Relaxed structures: amorphous Al37Hf35Zr28 oxynitride with 12% N

A learned potential made each cell by melting and quenching, and DFT then relaxed it at 0 K.

A cell of the glass, with its volume free (Al14Hf13N8O57Zr11), relaxed in r2SCAN+rVV10:
103
Lattice="10.6589 0 0 0 10.6589 0 0 0 10.6589" pbc="T T T"
O 0.53 8.273 0.029
Al 9.625 5.162 0.195
O 7.619 7.732 0.209
Zr 1.823 9.959 0.237
O 2.645 5.614 0.318
O 0.357 0.71 0.357
O 10.523 3.646 0.433
Al 9.414 8.136 0.48
O 2.329 2.778 0.777
O 8.159 1.633 0.884
O 5.413 1.877 0.937
O 3.279 0.372 1.239
Al 9.559 0.564 1.306
O 6.436 9.971 1.388
O 7.823 4.182 1.515
N 9.787 6.47 1.499
O 2.559 8.483 1.647
Hf 1.292 6.846 1.676
Al 3.474 5.008 1.788
N 9.262 9.424 1.879
Al 3.5 1.998 2.041
Hf 0.802 3.258 2.185
O 4.557 6.284 2.163
Al 6.223 0.823 2.396
Al 8.475 2.748 2.402
O 4.207 3.586 2.47
Al 7.512 9.076 2.474
O 9.975 1.681 2.661
N 1.803 5.021 2.71
O 1.218 10.351 2.841
Hf 8.312 5.739 2.876
O 7.158 7.442 2.996
Al 10.558 9.292 3.193
Zr 3.311 9.856 3.177
O 4.6 1.02 3.259
O 2.026 2.08 3.29
O 7.01 2.22 3.25
O 9.595 4.006 3.272
O 0.7 7.741 3.473
O 7.244 10.373 3.634
Hf 5.307 6.806 3.843
O 4.693 8.706 3.856
Zr 5.382 3.13 4.116
N 6.383 4.937 4.282
Al 2.334 4.814 4.492
O 9.283 6.181 4.531
Zr 0.941 0.986 4.647
O 3.432 6.193 4.746
O 10.11 10.008 4.76
Al 9.93 4.316 5.032
O 3.362 3.482 5.089
O 2.484 10.178 5.072
O 10.348 2.479 5.393
Hf 0.274 7.019 5.381
Hf 8.106 10.066 5.434
N 0.883 5.149 5.512
O 7.798 8.306 6.048
O 5.564 6.899 6.055
N 5.707 2.81 6.182
N 8.574 4.297 6.325
O 6.16 10.248 6.254
Hf 6.5 4.833 6.361
O 1.915 1.381 6.542
O 1.824 7.952 6.513
Zr 3.525 6.726 6.686
Al 6.137 8.49 6.751
Zr 3.551 2.756 6.98
N 8.458 0.536 7.125
Zr 9.323 2.483 7.244
O 10.082 7.105 7.238
O 4.209 8.702 7.209
Hf 2.47 10.124 7.172
O 4.388 4.854 7.336
Zr 6.334 1.261 7.401
O 4.213 0.809 7.684
O 7.199 6.032 7.889
O 0.518 9.607 7.877
Zr 9.195 5.431 7.986
O 2.333 6.165 8.305
Al 9.699 10.43 8.336
O 7.553 2.877 8.423
O 10.376 3.786 8.429
O 2.415 3.419 8.601
Hf 0.93 7.571 8.601
O 6.34 8.439 8.593
O 10.357 1.347 8.658
Al 4.331 8.49 8.999
O 4.862 2.895 9.142
O 2.565 8.833 9.143
O 4.617 6.786 9.264
O 2.325 0.754 9.408
Hf 3.704 4.885 9.368
O 6.455 0.892 9.457
O 10.401 6.188 9.58
Hf 0.961 2.48 9.678
Hf 6.591 6.414 9.726
O 8.974 9.576 9.713
O 8.164 4.974 9.881
Zr 4.298 1.09 9.978
Zr 6.926 9.704 10.098
O 4.761 9.756 10.086
Hf 6.811 3.072 10.335
O 5.587 4.801 10.453

A cell of the glass, with its volume free (Al13Hf13N7O55Zr10), relaxed in r2SCAN+rVV10:
98
Lattice="10.516 0 0 0 10.516 0 0 0 10.516" pbc="T T T"
O 5.668 0.302 0.079
O 0.961 4.665 0.081
Al 4.915 9.228 0.101
O 5.657 7.662 0.313
O 2.471 0.877 0.393
O 3.518 5.512 0.66
O 8.306 8.868 0.731
Al 2.456 4.123 0.768
O 1.496 7.655 0.775
O 8.254 3.049 0.914
O 5.849 4.428 1.198
O 10.272 1.876 1.291
Zr 6.312 2.213 1.289
O 3.899 9.18 1.623
Hf 8.264 4.967 1.709
O 0.909 9.914 1.734
Hf 3.597 7.124 1.809
O 10.078 6.303 1.859
Hf 1.461 1.312 2.127
O 1.958 3.521 2.339
Al 7.866 9.417 2.344
O 4.702 1.736 2.434
N 7.361 0.684 2.487
Zr 0.441 8.177 2.587
Hf 8.849 2.049 3.028
Al 5.661 4.753 3
O 6.358 8.723 2.999
O 7.092 3.493 3.11
O 9.569 4.096 3.142
O 4.806 6.347 3.136
N 2.029 6.851 3.072
Zr 5.038 10.24 3.104
Hf 0.893 5.072 3.242
O 7.241 5.915 3.226
O 9.15 8.713 3.327
O 2.674 0.98 3.731
O 0.094 1.303 3.75
Al 4.091 2.136 4.155
O 4.612 3.846 4.172
O 4.174 8.774 4.462
Hf 5.916 7.454 4.647
O 0.754 8.59 4.663
Hf 8.097 4.664 4.808
O 9.666 6.137 4.81
O 5.039 0.729 4.875
O 8.415 2.577 5.026
N 1.855 5.166 5.005
Al 9.421 8.027 5.026
Zr 2.455 7.245 5.138
O 7.659 8.235 5.269
Hf 1.33 1.405 5.417
O 3.121 2.427 5.686
O 6.607 5.724 5.677
O 4.282 6.335 5.854
O 0.364 3.068 6.015
Zr 3.487 4.328 6.075
Hf 4.278 10.031 6.379
Zr 0.32 5.207 6.512
O 10.393 0.583 6.57
O 0.956 7.092 6.591
O 5.786 8.696 6.634
O 2.3 0.12 6.676
O 8.798 4.459 6.735
O 9.408 8.739 6.714
O 3.025 8.399 6.831
Al 7.606 9.252 6.823
Hf 9.186 2.171 6.862
O 7.71 0.616 6.962
Al 5.567 5.947 7.192
Zr 0.795 9.153 7.259
O 4.967 4.268 7.538
O 2.035 4.499 7.57
O 4.982 0.787 7.826
O 7.005 5.956 8.291
Al 8.407 4.769 8.531
O 10.265 5.226 8.533
Al 3.298 7.797 8.462
O 8.035 2.911 8.555
O 4.451 6.494 8.586
Hf 6.848 1.104 8.75
O 7.432 9.28 8.69
O 0.033 2.551 8.932
O 1.555 7.795 8.91
Al 1.253 3.814 9
O 0.243 10.015 9.195
O 9.405 7.856 9.32
N 3.619 9.395 9.369
Zr 3.94 1.36 9.529
N 3.039 3.292 9.744
Zr 4.77 4.503 9.662
Al 9.026 9.589 9.715
N 5.637 2.586 9.795
Zr 7.391 7.354 9.814
O 8.495 0.759 9.936
Hf 0.035 6.475 10.191
Al 9.432 2.211 10.273
N 8.465 5.631 10.328
Hf 1.782 9.461 10.369

A cell of the glass, with its volume free (Al14Hf13N8O55Zr10), relaxed in r2SCAN+rVV10:
100
Lattice="10.6226 0 0 0 10.6226 0 0 0 10.6226" pbc="T T T"
O 10.582 1.908 0.058
O 5.701 5.695 0.279
O 2.179 6.569 0.408
N 0.5 9.24 0.399
Al 2.052 8.4 0.602
Hf 7.334 10.346 0.754
Al 0.479 0.373 0.871
O 2.477 3.591 0.931
O 5.932 8.694 0.858
O 8.664 8.897 0.916
O 2.112 0.935 1.153
O 7.25 1.893 1.281
Zr 9.173 2.858 1.437
Al 9.566 5.85 1.364
N 7.938 4.913 1.494
O 5.047 3.251 1.655
O 10.523 4.435 1.87
O 4.591 0.701 2.002
O 9.78 0.639 2.068
Al 2.816 6.361 2.096
Hf 4.474 9.327 2.051
Hf 6.073 4.978 2.236
Hf 3.048 2.266 2.285
O 2.72 8.205 2.282
O 10.272 7.071 2.4
O 4.502 6.314 2.674
Zr 9.687 8.91 2.674
O 7.059 10.443 2.757
Hf 6.04 1.713 3.109
O 1.369 2.43 3.414
O 9.237 2.78 3.418
O 2.078 5.409 3.368
O 0.763 9.878 3.428
O 6.481 3.549 3.744
O 5.364 8.608 3.682
Hf 0.364 4.206 3.85
O 8.217 8.034 3.921
O 4.182 2.387 3.989
Hf 10.406 1.172 4.127
O 6.598 5.939 4.181
Al 5.099 6.986 4.402
O 3.359 10.455 4.545
Hf 6.961 9.562 4.638
O 9.021 10.337 4.642
O 9.399 5.287 4.794
Al 8.139 6.532 4.808
O 6.078 0.739 4.908
Al 2.737 5.779 4.985
Hf 1.88 9.273 4.958
O 3.116 7.54 5.138
Al 5.844 4.322 5.216
O 4.43 5.429 5.219
N 10.43 2.803 5.489
O 0.107 8.122 5.695
Zr 4.138 1.347 5.756
O 0.604 0.089 5.88
Al 9.008 3.869 5.918
N 1.333 5.166 5.891
O 5.832 7.765 5.98
O 7.326 4.141 6.248
Al 9.701 9.572 6.225
O 5.132 3.116 6.354
O 8.411 6.877 6.562
O 7.804 9.41 6.56
O 2.474 1.896 6.752
Zr 10.473 6.357 6.798
Hf 1.141 3.37 6.954
Hf 3.989 8.013 7.108
O 2.641 9.556 7.125
O 7.849 1.677 7.338
Al 6.547 2.94 7.371
O 5.16 0.726 7.465
O 9.78 4.393 7.463
Al 7.1 7.815 7.458
Al 1.147 0.198 7.654
O 10.315 9.676 7.954
O 0.313 1.868 8.127
N 5.364 8.904 8.324
Zr 7.007 10.554 8.267
N 3.592 6.779 8.615
O 0.622 6.939 8.575
O 6.646 6.557 8.674
Zr 9.137 2.302 8.911
O 1.743 4.274 8.866
O 7.911 8.76 8.934
N 6.784 3.373 9.131
Zr 4.008 10.6 9.079
O 2.015 0.444 9.192
Al 2.056 6.008 9.268
O 3.885 2.089 9.645
Zr 9.789 8.412 9.685
O 8.459 0.579 9.754
Hf 5.155 7.426 9.861
N 5.872 0.401 10.024
Zr 1.909 2.509 9.994
Zr 7.552 5.207 9.964
O 9.157 3.831 10.142
O 9.265 6.508 10.342
Hf 5.658 2.398 10.486
O 3.596 9.035 10.604

A cell of the glass, with its volume free (Al14Hf13N8O57Zr11), relaxed in r2SCAN+rVV10:
103
Lattice="10.7287 0 0 0 10.7287 0 0 0 10.7287" pbc="T T T"
Zr 0.716 1.867 0.26
O 7.797 4.122 0.279
Al 3.805 4.291 0.286
Hf 1.926 9.383 0.296
Hf 7.908 0.86 0.435
O 7.644 9.609 0.42
O 2.882 7.403 0.518
Zr 3.882 1.339 0.678
N 2.411 2.913 0.895
O 3.741 10.015 0.91
O 5.948 0.694 1.168
O 10.353 3.594 1.344
Zr 5.649 9.263 1.312
O 10.111 6.16 1.397
Al 10.393 7.88 1.492
O 0.993 0.21 1.65
Al 7.861 3.647 2.002
O 8.143 1.874 2.072
N 3.934 4.985 2.171
O 1.271 8.344 2.176
O 9.654 9.13 2.466
O 6.23 3.453 2.637
Zr 2.768 6.925 2.59
O 4.507 7.854 2.599
O 4.112 1.921 2.678
Al 10.404 4.825 2.687
Zr 2.749 3.466 2.826
O 6.975 8.391 2.755
O 1.424 5.271 3.059
N 8.613 4.746 3.245
O 5.096 10.295 3.203
Hf 6.208 1.419 3.336
Al 5.354 4.766 3.403
Zr 0.698 10.105 3.488
Al 8.376 9.057 3.653
Al 5.706 7.884 3.874
O 7.574 10.611 4.07
O 10.392 1.186 4.227
Al 7.862 6.016 4.33
O 2.433 8.924 4.317
O 2.063 0.697 4.422
N 6.039 6.183 4.41
O 10.672 3.949 4.502
O 7.652 2.322 4.662
O 8.604 7.565 4.654
Hf 3.846 10.434 4.691
O 2.393 3.338 4.911
Al 8.868 3.671 4.861
O 4.879 4.007 4.964
O 3.183 6.356 4.972
O 0.636 7.066 4.958
O 9.801 9.638 4.985
O 5.08 1.253 5.196
O 5.261 8.797 5.326
Hf 8.78 0.793 5.418
Zr 1.389 5.215 5.417
Zr 0.892 2.085 5.619
Al 10.069 8.017 5.7
O 8.281 5.072 5.804
O 9.496 2.653 6.245
Hf 2.429 7.967 6.202
Hf 4.825 5.728 6.264
Zr 4.17 2.723 6.354
O 3.397 9.791 6.732
O 2.632 1.566 6.913
O 0.757 8.942 6.894
O 0.809 3.942 7.131
O 3.387 4.515 7.104
O 9.665 7.072 7.129
O 1.582 6.41 7.262
Hf 5.32 8.875 7.339
O 8.063 0.573 7.376
N 0.115 1.006 7.498
Hf 8.11 5.901 7.597
N 4.108 7.257 7.561
O 7.025 7.789 7.609
O 5.674 2.593 7.736
O 6.187 5.175 7.773
Al 10.137 3.035 7.893
Hf 1.901 0.007 7.999
Al 6.575 1.151 8.141
Al 9.505 0.189 8.442
Al 1.756 4.977 8.354
O 8.736 4.154 8.499
O 5.676 10.461 8.454
Zr 0.183 7.765 8.665
O 9.277 9.21 8.659
O 2.06 8.798 9.041
O 0.369 5.816 9.318
O 0.093 3.217 9.548
Hf 6.371 3.848 9.454
O 7.191 1.878 9.62
O 8.512 6.537 9.642
Zr 7.576 8.302 9.582
O 2.859 5.061 9.712
Hf 4.101 6.876 9.692
N 2.111 0.635 9.959
O 9.655 0.808 10.13
N 5.589 8.18 10.172
O 5.243 5.318 10.343
O 4.813 2.878 10.416
Hf 9.727 4.813 10.449
O 0.055 8.452 10.627

A cell of the glass, with its volume free (Al13Hf13N7O55Zr10), relaxed in r2SCAN+rVV10:
98
Lattice="10.5628 0 0 0 10.5628 0 0 0 10.5628" pbc="T T T"
Zr 4.752 5.982 0.009
O 6.704 5.119 0.117
Hf 10.111 6.18 0.105
Hf 7.545 8.589 0.239
O 1.379 8.993 0.33
Zr 6.034 3.038 0.406
O 0.779 4.418 0.374
Al 4.639 8.781 0.486
Al 9.858 3.3 0.835
Al 2.515 4.138 0.807
O 9.015 4.837 1.117
O 7.995 2.553 1.151
Al 2.226 7.412 1.153
O 9.032 9.892 1.185
O 8.567 7.272 1.311
O 6.083 9.481 1.392
O 3.058 5.781 1.474
Hf 2.739 10.285 1.705
O 0.593 6.845 1.784
O 2.522 2.748 1.901
N 0.817 0.367 1.996
O 5.623 6.377 2.009
N 3.536 8.435 2.105
O 5.315 3.302 2.213
Hf 7.533 5.73 2.161
O 10.215 2.96 2.531
O 4.149 0.694 2.687
Al 1.111 2.044 2.741
Hf 9.818 9.846 3.084
Hf 8.267 2.393 3.193
Zr 5.807 9.998 3.322
Al 10.401 6.59 3.436
O 6.743 1.168 3.536
Zr 4.239 6.67 3.547
O 7.898 9.333 3.544
Hf 4.169 2.621 3.607
O 7.395 4.27 3.551
O 8.628 6.526 3.767
O 9.547 0.953 4.019
O 3.446 4.598 3.959
O 0.06 8.246 4.027
O 5.797 8.118 4.202
O 1.898 2.299 4.306
O 0.704 5.612 4.554
O 2.799 7.561 4.667
O 1.629 10.193 4.862
Zr 7.857 7.999 5.139
O 4.324 0.799 5.223
O 5.57 3.16 5.221
Hf 1.891 4.16 5.217
Al 1.392 8.516 5.163
O 8.503 2.843 5.256
Al 7.154 3.933 5.285
O 4.706 6.213 5.594
Zr 9.1 1.038 6.103
N 8.88 9.555 6.119
Zr 2.371 0.916 6.152
Al 5.378 1.736 6.24
O 3.088 2.904 6.344
Al 3.215 7.01 6.374
O 6.986 1.164 6.618
O 0.494 1.494 6.745
O 0.379 4.101 6.719
O 7.214 5.009 6.651
O 9.368 6.922 6.661
Al 5.9 6.215 6.82
N 1.474 7.838 6.853
O 2.584 5.389 6.951
N 6.859 7.762 7.072
Hf 0.433 6.039 7.311
O 3.969 7.978 7.648
O 4.801 2.07 7.928
Hf 9.024 8.555 7.867
O 2.787 0.027 8.019
O 9.02 1.587 8.12
Hf 3.666 3.847 8.125
Al 5.587 8.483 8.182
O 5.547 10.21 8.236
Hf 0.112 2.842 8.307
O 5.297 5.429 8.325
Zr 7.086 1.11 8.633
Zr 2.094 8.612 8.722
O 2.021 2.986 8.79
Hf 7.584 5.087 8.761
O 0.102 9.509 8.752
O 9.585 4.667 8.867
Al 4.269 0.597 8.998
O 7.125 3.19 9.041
O 0.827 6.763 9.178
O 8.067 9.852 9.284
O 8.557 7.053 9.409
N 5.799 7.864 9.94
O 5.628 1.275 10.176
N 4.05 4.04 10.227
O 3.244 7.481 10.177
O 10.382 1.982 10.293
O 3.68 10.203 10.434
Zr 10.466 10.518 10.557

A cell of the glass, with its volume free (Al14Hf13N8O55Zr10), relaxed in r2SCAN+rVV10:
100
Lattice="10.625 0 0 0 10.625 0 0 0 10.625" pbc="T T T"
O 4.621 3.775 0.299
Zr 7.585 7.916 0.274
O 3.94 8.73 0.34
O 7.553 3.433 0.636
Al 1.568 5.173 0.849
Al 10.337 8.974 0.924
O 5.647 1.539 1.001
O 10.403 5.132 0.984
O 1.452 8.87 1.028
Al 2.714 7.617 1.234
O 3.924 6.145 1.274
O 10.375 0.121 1.367
Zr 3.606 2.335 1.399
O 3.463 0.278 1.55
Hf 5.344 9.991 1.659
O 2.075 3.769 1.781
N 9.18 7.874 1.895
Hf 7.544 1.687 2.003
O 6.235 7.953 2.044
O 1.54 6.467 2.243
N 7.355 10.325 2.195
Al 4.964 6.799 2.512
O 9.408 2.157 2.72
Zr 10.067 6.141 2.79
O 3.526 7.941 2.966
Hf 0.128 0.613 3.343
N 3.675 2.719 3.381
Hf 8.169 8.969 3.406
O 8.436 5.151 3.525
O 5.655 5.508 3.486
Al 2.158 3.886 3.629
O 0.343 4.343 3.652
O 4.992 10.043 3.725
N 6.596 2.062 3.838
Al 2.174 6.908 3.899
O 1.935 0.052 4.175
Zr 5.166 3.502 4.297
N 9.9 9.742 4.295
Zr 9.281 3.458 4.356
O 2.957 5.385 4.364
O 0.381 7.073 4.405
Al 3.421 9.499 4.426
O 8.025 7.465 4.799
Zr 6.981 5.785 5.018
O 10.13 1.663 5.083
O 1.888 2.896 5.185
Hf 5.822 0.645 5.278
O 7.429 9.953 5.263
N 2.637 8.049 5.386
O 7.638 3.932 5.685
O 3.854 0.035 5.841
O 5.632 7.379 5.817
Hf 0.608 8.586 5.764
Hf 2.209 1.095 6.096
O 5.007 2.353 6.092
O 5.275 4.853 6.104
Zr 9.112 0.316 6.168
O 10.166 4.169 6.155
Hf 3.825 6.415 6.271
Al 1.226 3.849 6.52
O 0.713 10.493 6.632
Zr 7.263 8.308 6.655
O 7.368 1.399 6.773
O 2.111 5.3 6.905
O 9.306 8.855 6.866
O 7.781 6.068 7.154
Hf 6.394 3.343 7.282
Al 9.13 4.844 7.387
O 6.034 9.81 7.54
O 1.648 2.507 7.649
O 0.773 8.072 7.841
O 9.126 0.227 8.267
N 3.807 6.88 8.268
O 8.183 3.704 8.366
Hf 1.42 6.302 8.549
Al 10.214 9.332 8.495
O 7.096 7.911 8.639
N 10.351 5.251 8.675
O 5.8 4.697 8.812
O 3.464 9.99 8.769
Zr 7.155 0.436 8.896
O 6 2.077 8.935
Al 6.919 6.115 8.858
Hf 4.867 8.602 9.009
Al 1.548 2.824 9.384
O 0.597 10.438 9.56
O 2.224 4.425 9.772
Hf 4.185 5.549 9.973
O 9.384 8.741 10.03
O 10.539 2.567 10.053
Zr 9.22 4.264 10.195
O 8.074 6.038 10.227
O 5.721 6.878 10.18
Al 9.991 0.905 10.339
O 2.481 1.703 10.329
O 6.298 9.652 10.306
O 2.046 6.664 10.438
Hf 2.475 10.282 10.43
O 8.245 1.028 10.532
Al 6.073 2.967 10.454
